Relaxed crystal structures

Ag2TiO3 (C2/c), relaxed in r2SCAN:
{"group": "C2/c", "cell": {"a": 17.148, "b": 7.708, "c": 5.001, "beta": 104.95}, "sites": [["Ag", "8f", 0.0945, 0.0939, 0.0846], ["Ag", "8f", 0.2498, 0.3721, 0.2346], ["Ti", "8f", 0.0767, 0.3785, 0.6191], ["O", "4e", 0, 0.4265, 0.25], ["O", "4e", 0, 0.7653, 0.25], ["O", "8f", 0.134, 0.1945, 0.5372], ["O", "8f", 0.1352, 0.4314, 0.9892]]}

Ag2TiO3 (C2/c), relaxed in HSEsol:
{"group": "C2/c", "cell": {"a": 17.514, "b": 7.598, "c": 4.973, "beta": 108.27}, "sites": [["Ag", "8f", 0.0873, 0.0948, 0.1138], ["Ag", "8f", 0.25, 0.3713, 0.2407], ["Ti", "8f", 0.0762, 0.3791, 0.6375], ["O", "4e", 0, 0.4282, 0.25], ["O", "4e", 0, 0.765, 0.25], ["O", "8f", 0.1314, 0.1911, 0.5703], ["O", "8f", 0.1336, 0.4317, 1.0176]]}
